Relaxed point defects in ZrNbMn2FeSi (Cmc21)

Each is one defect in a periodic cell, named by the atoms that it adds and removes. Nearby atoms may have rearranged, and its site needn't be the most stable one. Unless it was free, the lattice is the bulk crystal's, which may come from another functional.

One Zr vacancy (Fe8Mn16Nb8Si8Zr7, net moment 2.7 μB), relaxed in r2SCAN:
47
Lattice="-5.0302 0 7.9756 -5.0302 0 -7.9756 5.0302 -8.5532 0" pbc="T T T"
Fe -2.34 -5.776 -6.03
Mn -3.796 -3.541 -5.97
Fe -5.142 -1.397 -5.964
Nb 0.012 -5.638 -4.544
Nb -2.524 -1.428 -4.481
Si -2.513 -4.288 -3.994
Si -5.009 -0.012 -3.952
Zr -2.484 -7.125 -3.457
Zr -5.019 -2.85 -3.46
Fe 0.008 -7.086 -1.98
Mn -3.789 -4.992 -1.975
Mn -1.236 -4.998 -1.971
Mn 1.244 -4.997 -1.977
Fe -2.512 -2.814 -1.992
Mn -6.31 -0.72 -1.985
Mn -3.741 -0.724 -1.967
Mn -1.282 -0.707 -1.982
Nb -2.61 -7.063 -0.453
Nb 2.597 -7.048 -0.485
Nb -5.03 -2.853 -0.454
Nb -0.002 -2.84 -0.494
Si -0.006 -8.548 -0.005
Si -7.535 -4.241 -0.01
Si -2.521 -4.245 0.001
Mn -5.005 -5.606 0.395
Zr 0.014 -5.712 0.511
Zr -7.567 -1.403 0.507
Zr -2.513 -1.411 0.504
Mn -1.313 -7.816 2.005
Mn 1.353 -7.849 2.005
Mn -3.918 -7.729 1.992
Fe -2.563 -5.713 1.965
Mn -6.248 -3.556 1.979
Mn -3.818 -3.549 1.989
Mn -1.239 -3.547 2.002
Fe -5.037 -1.438 1.993
Nb 0.016 -5.707 3.516
Nb -2.533 -1.5 3.524
Si -2.514 -4.282 3.984
Si -5.031 -0.001 3.987
Zr -2.531 -7.112 4.509
Zr -5.04 -2.849 4.503
Fe 0.009 -7.082 5.987
Mn -1.217 -4.985 5.998
Fe -2.507 -2.814 5.977
Mn -3.743 -0.719 5.978
Si 0.011 -8.538 7.937

One Nb vacancy (Fe8Mn16Nb7Si8Zr8, net moment 1.8 μB), relaxed in r2SCAN:
47
Lattice="-5.0302 0 7.9756 -5.0302 0 -7.9756 5.0302 -8.5532 0" pbc="T T T"
Mn -1.274 -7.827 -5.999
Fe -2.52 -5.717 -5.992
Mn -3.812 -3.544 -6.009
Fe -5.032 -1.449 -5.996
Mn 0.042 -5.776 -4.613
Nb -2.531 -1.423 -4.472
Si -2.605 -4.225 -4.027
Si -5.033 -0.039 -3.999
Zr -2.445 -7.082 -3.497
Zr -5.027 -2.852 -3.469
Fe -0.072 -7.104 -1.998
Mn -3.698 -5.028 -1.975
Mn 1.172 -4.985 -1.988
Fe -2.417 -2.865 -1.978
Mn -6.306 -0.73 -1.98
Mn -3.742 -0.732 -1.977
Mn -1.274 -0.718 -1.999
Nb -2.527 -7.186 -0.469
Nb 2.516 -7.117 -0.486
Nb -5.031 -2.849 -0.472
Nb 0.017 -2.785 -0.484
Si -5.015 -8.545 -0.015
Si -2.532 -4.258 0.023
Si -5.032 -0.001 0.014
Zr -5.021 -5.706 0.48
Zr -0.016 -5.702 0.507
Zr -7.541 -1.435 0.519
Zr -2.517 -1.422 0.519
Mn -3.745 -7.834 1.986
Mn -1.284 -7.826 2.024
Mn 1.289 -7.816 2.006
Fe -2.505 -5.725 1.985
Mn -6.282 -3.557 2.008
Mn -3.786 -3.552 2.02
Mn -1.233 -3.546 1.984
Fe -5.031 -1.46 2.006
Nb 0.013 -5.703 3.49
Nb -2.507 -1.428 3.511
Si -2.46 -4.248 3.989
Si -5.003 -0.008 3.991
Zr -2.567 -7.084 4.486
Zr -5.048 -2.876 4.49
Fe 0.023 -7.096 5.963
Mn -1.224 -5.007 5.994
Fe -2.51 -2.828 5.985
Mn -3.735 -0.732 5.982
Si -2.516 -4.269 7.968

One Mn vacancy (Fe8Mn15Nb8Si8Zr8, net moment 1.1 μB), relaxed in r2SCAN:
47
Lattice="-5.0302 0 7.9756 -5.0302 0 -7.9756 5.0302 -8.5532 0" pbc="T T T"
Mn -1.186 -7.8 -5.969
Fe -2.496 -5.726 -5.989
Mn -3.788 -3.551 -5.98
Fe -4.937 -1.413 -5.968
Nb -0.016 -5.635 -4.455
Nb -2.493 -1.498 -4.452
Si -2.506 -4.279 -3.994
Si -5.054 -0.022 -3.964
Zr -2.515 -7.121 -3.493
Zr -5.042 -2.856 -3.478
Fe -0.007 -7.095 -2.001
Mn -3.807 -4.996 -1.999
Mn -1.232 -4.999 -1.986
Mn 1.23 -5.003 -1.972
Fe -2.521 -2.818 -2.004
Mn -6.319 -0.733 -1.975
Mn -3.754 -0.726 -1.997
Mn -1.295 -0.726 -2.008
Nb -2.477 -7.098 -0.569
Nb 2.526 -7.123 -0.506
Nb -5.039 -2.842 -0.491
Nb -0.002 -2.845 -0.493
Si -7.526 -4.262 -0.002
Si -2.517 -4.256 -0.018
Si -5.027 0 -0.011
Si -0.038 -0.02 -0.041
Zr -5.007 -5.7 0.494
Zr -0.002 -5.706 0.514
Zr -7.551 -1.415 0.507
Zr -2.513 -1.421 0.506
Mn -1.357 -7.842 1.988
Mn 1.286 -7.824 1.998
Fe -2.589 -5.734 1.98
Mn -6.252 -3.541 2.001
Mn -3.795 -3.543 1.999
Mn -1.228 -3.538 2.002
Fe -5.03 -1.444 1.99
Nb -0.019 -5.711 3.502
Nb -2.517 -1.428 3.503
Si -2.523 -4.276 3.992
Si -5.04 -0.007 3.978
Zr -2.542 -7.131 4.489
Zr -5.021 -2.839 4.506
Fe -0.008 -7.094 5.968
Mn -1.24 -5.009 5.988
Fe -2.52 -2.819 5.985
Mn -3.748 -0.714 5.992

One Fe vacancy (Fe7Mn16Nb8Si8Zr8, net moment 0.5 μB), relaxed in r2SCAN:
47
Lattice="-5.0302 0 7.9756 -5.0302 0 -7.9756 5.0302 -8.5532 0" pbc="T T T"
Si -5.03 -0.002 -7.972
Mn -1.288 -7.834 -5.972
Fe -2.523 -5.736 -5.984
Mn -3.799 -3.557 -5.971
Fe -5.03 -1.453 -5.98
Nb 0 -5.694 -4.476
Nb -2.598 -1.429 -4.446
Si 0 -8.55 -3.984
Si -2.517 -4.284 -3.986
Zr -2.515 -7.116 -3.471
Zr -5.03 -2.862 -3.47
Fe 0 -7.088 -2.011
Mn -3.798 -5.007 -1.98
Mn -1.227 -4.996 -1.991
Mn 1.227 -4.996 -1.991
Fe -2.511 -2.824 -1.995
Mn -6.313 -0.731 -1.983
Mn -3.747 -0.731 -1.983
Mn -1.286 -0.726 -1.973
Nb -5.03 -2.895 -0.571
Nb -2.509 -7.125 -0.49
Nb 2.509 -7.125 -0.49
Nb 0 -2.849 -0.482
Si 0 -8.516 -0.044
Si -2.498 -4.282 -0.012
Si 2.498 -4.282 -0.012
Zr -5.03 -5.709 0.511
Zr 0 -5.712 0.515
Zr -7.56 -1.438 0.502
Zr -2.501 -1.438 0.502
Mn -1.275 -7.907 2.02
Mn 1.275 -7.907 2.02
Mn -3.743 -7.834 2.004
Fe -2.507 -5.736 1.991
Mn -1.231 -3.557 2.005
Mn -6.275 -3.515 1.984
Mn -3.786 -3.515 1.984
Nb 0 -5.704 3.503
Nb -2.432 -1.429 3.53
Si 0 -8.528 4.037
Si -2.513 -4.284 3.99
Zr -2.515 -7.116 4.505
Zr -5.03 -2.833 4.528
Fe 0 -7.097 6.006
Mn -1.232 -5.007 5.996
Fe -2.519 -2.824 5.981
Mn -3.744 -0.726 6.003

One Si vacancy (Fe8Mn16Nb8Si7Zr8, net moment 0.3 μB), relaxed in r2SCAN:
47
Lattice="-5.0302 0 7.9756 -5.0302 0 -7.9756 5.0302 -8.5532 0" pbc="T T T"
Mn -1.283 -7.854 -6.013
Fe -2.513 -5.735 -5.999
Mn -3.793 -3.543 -5.976
Fe -5.03 -1.454 -6.03
Nb 0 -5.709 -4.5
Nb -2.507 -1.439 -4.469
Si -2.503 -4.284 -3.995
Si -5.03 -0.013 -4.012
Zr -2.511 -7.125 -3.489
Zr -5.03 -2.851 -3.479
Fe 0 -7.101 -2.014
Mn -3.794 -5.008 -1.99
Mn -1.232 -5 -1.991
Mn 1.232 -5 -1.991
Fe -2.51 -2.819 -1.993
Mn -6.311 -0.724 -1.996
Mn -3.749 -0.724 -1.996
Mn -1.268 -0.695 -1.903
Nb -2.433 -7.08 -0.496
Nb 2.433 -7.08 -0.496
Nb -5.03 -2.86 -0.502
Nb 0 -2.904 -0.483
Si 0 -8.55 -0.005
Si -7.541 -4.27 -0.008
Si -2.519 -4.27 -0.008
Zr -5.03 -5.709 0.491
Zr 0 -5.694 0.518
Zr -7.509 -1.444 0.506
Zr -2.551 -1.444 0.506
Mn -3.748 -7.854 1.963
Mn -1.277 -7.831 2.008
Mn 1.277 -7.831 2.008
Fe -2.518 -5.735 1.977
Mn -6.26 -3.557 1.999
Mn -3.8 -3.557 1.999
Mn -1.238 -3.543 2
Fe -5.03 -1.451 2.014
Nb 0 -5.705 3.493
Nb -2.523 -1.439 3.507
Si 0 -8.549 4.015
Si -2.527 -4.284 3.981
Zr -2.519 -7.125 4.486
Zr -5.03 -2.845 4.512
Fe 0 -7.102 6.039
Mn -1.236 -5.008 5.986
Fe -2.521 -2.819 5.982
Mn -3.762 -0.695 6.073
